Relaxed structures from a DFT study of P on O's site in InGaZnO4 (P2/m); Ga and Zn ordered in rows, on the O site with 2 Ga at 1.90 Å and 2 Zn at 1.99 to 2.34 Å

They can include metastable forms, forms that only their symmetry keeps from distorting, and reference structures, such as a clean host or a free molecule. Many lattices were held, and may come from another functional. Learned potentials proposed many of the starting structures, and made any amorphous part.

A supercell with the defect (24 Ga, 24 In, 95 O, 1 P and 24 Zn atoms, charge +1), relaxed in r2SCAN:
168
Lattice="-6.6269 -7.6318 8.5523 -6.6422 7.5823 -8.6074 -3.3892 -9.5682 -8.6349" pbc="T T T"
O -9.963 -1.95 -14.931
Ga -8.345 -2.916 -14.744
O -6.674 -5.756 -12.834
O -8.363 -2.929 -12.798
O -9.998 -0.08 -12.791
O -13.314 -5.806 -12.733
O -9.99 -5.774 -12.681
O -11.658 -2.938 -12.652
O -8.348 2.796 -12.657
In -8.344 -4.835 -11.69
In -10.003 -1.988 -11.664
In -6.699 -1.965 -11.692
In -11.652 -4.843 -11.626
In -8.351 0.88 -11.637
O -11.69 -6.781 -10.662
O -6.715 -3.878 -10.666
O -8.344 -6.742 -10.554
O -8.363 -1.038 -10.643
O -9.984 -3.889 -10.528
Ga -13.389 -9.583 -8.665
Ga -6.636 -9.512 -8.67
Zn -11.674 -6.766 -8.688
Zn -5.02 -6.679 -8.695
Zn -6.703 -3.854 -8.711
Zn -8.338 -1.002 -8.67
Ga -8.363 -6.764 -8.619
Ga -10.023 -3.894 -8.598
Ga -11.665 -1.061 -8.599
Ga -5.036 -0.981 -8.564
Ga -6.672 1.865 -8.573
Ga -8.22 4.738 -8.603
O -13.4 -7.722 -8.431
O -6.703 -7.665 -8.396
O -8.387 -4.864 -8.384
O -10.041 -2.006 -8.39
O -6.648 3.755 -8.389
O -9.972 -7.688 -8.318
O -11.629 -4.829 -8.317
O -8.285 0.933 -8.279
O -5.016 -4.758 -8.236
O -6.636 -1.942 -8.245
O -13.361 -9.633 -6.469
O -6.731 -9.627 -6.461
O -15.023 -6.772 -6.486
O -8.389 -6.796 -6.487
O -10.07 -3.893 -6.488
O -11.721 -1.017 -6.463
O -9.912 -9.606 -6.389
O -11.612 -6.727 -6.382
O -13.277 -3.853 -6.383
O -3.391 -3.835 -6.422
O -5.034 -0.984 -6.435
O -6.689 1.861 -6.448
O -8.273 4.717 -6.374
O -4.96 -6.667 -6.306
O -8.271 -0.956 -6.329
O -9.918 1.911 -6.328
O -4.875 4.773 -6.316
Ga -10.001 -7.704 -6.185
Ga -11.662 -4.839 -6.189
Zn -8.364 -4.84 -6.198
Ga -4.994 -4.783 -6.156
O -6.631 -3.816 -6.211
Ga -6.646 -1.911 -6.162
Ga -8.297 0.929 -6.15
Zn -11.658 -10.57 -6.125
Zn -13.323 -7.704 -6.089
Zn -6.664 -7.673 -6.105
Ga -3.357 -7.652 -6.129
Zn -10.004 -1.945 -6.129
Zn -4.97 0.959 -6.058
Zn -5.02 -10.508 -6.021
Zn -3.368 -1.918 -5.984
Zn -6.57 3.788 -6.026
Ga -8.304 -10.44 -5.931
O -11.705 -4.846 -4.251
O -10.043 -7.729 -4.24
O -8.453 -4.884 -4.224
O -4.981 -4.794 -4.205
O -10.024 -1.921 -4.169
O -6.629 -1.903 -4.211
O -8.309 0.939 -4.21
O -9.951 -13.359 -4.06
O -11.632 -10.53 -4.128
O -8.36 -10.52 -4.077
O -13.309 -7.672 -4.113
O -6.672 -7.735 -4.137
O -11.614 0.941 -4.112
O -4.971 0.949 -4.073
O -3.473 -1.99 -3.94
In -6.8 -3.916 -3.435
In -8.384 -6.775 -3.164
In -10.062 -3.869 -3.171
In -8.359 -0.982 -3.164
In -11.665 -12.439 -3.116
In -11.674 -6.732 -3.089
In -5.034 -6.744 -3.128
In -13.33 -3.879 -3.11
In -11.661 -0.997 -3.134
In -1.698 -0.966 -3.086
In -6.642 1.88 -3.055
In -3.309 1.91 -3.101
In -8.342 -12.442 -2.975
In -10.039 -9.584 -3.015
In -6.673 -9.571 -2.999
In -3.373 -3.896 -3.006
In -5.049 -0.934 -2.989
In -9.963 1.85 -3.038
O -8.436 -2.888 -2.153
O -11.697 -14.357 -2.115
O -8.381 -8.628 -2.051
O -6.73 -5.865 -2.129
O -10.025 -5.78 -2.106
O -11.695 -2.911 -2.115
O -6.721 -0.057 -2.066
O -6.692 -11.495 -2.014
O -11.695 -8.631 -1.953
O -13.325 -5.772 -1.964
O -3.415 -5.77 -2.031
O -9.997 -0.052 -1.975
O -3.287 0.018 -1.982
O -8.364 -14.364 -1.939
O -10.037 -11.495 -1.929
O -5.008 -8.623 -1.932
O -5.518 -3.206 -1.886
O -1.712 -2.864 -1.936
P -6.243 -3.616 -0.397
Ga -6.627 -5.849 -0.176
Ga -8.361 -2.805 -0.204
Zn -8.361 -8.622 -0.081
Zn -9.946 -5.738 -0.129
Zn -11.596 -2.883 -0.134
Zn -6.65 -0.057 -0.067
Ga -8.372 -14.34 0
Ga -10.022 -11.471 0.004
Zn -6.699 -11.484 -0.041
Zn -3.364 -5.727 -0.042
O -4.857 -0.795 0.102
O -8.42 -12.46 0.175
O -10.06 -9.594 0.166
O -5.033 -6.78 0.185
O -11.673 -6.728 0.165
O -8.401 -0.961 0.169
O -1.687 -0.974 0.22
O -9.982 -15.265 0.281
O -6.652 -9.535 0.305
O -8.239 -6.688 0.286
O -9.889 -3.78 0.251
O -3.113 -3.811 0.336
O -11.581 -0.959 0.294
Zn -4.561 -2.602 0.472
O -6.674 -5.655 2.096
O -8.22 -2.936 2.102
O -9.889 -5.689 2.196
O -8.304 -8.558 2.273
Ga -6.676 -9.54 2.426
Ga -8.262 -6.643 2.394
Ga -9.867 -3.805 2.393
Zn -8.333 -12.426 2.53
Zn -5.012 -6.652 2.512
O -4.788 -2.763 2.454
Zn -6.552 -3.786 2.642
Ga -3.175 -3.827 2.62
O -8.282 -6.679 4.343
O -6.708 -9.56 4.364
In -6.634 -5.735 5.53
O -6.678 -7.658 6.51
Zn -6.621 -7.615 8.49
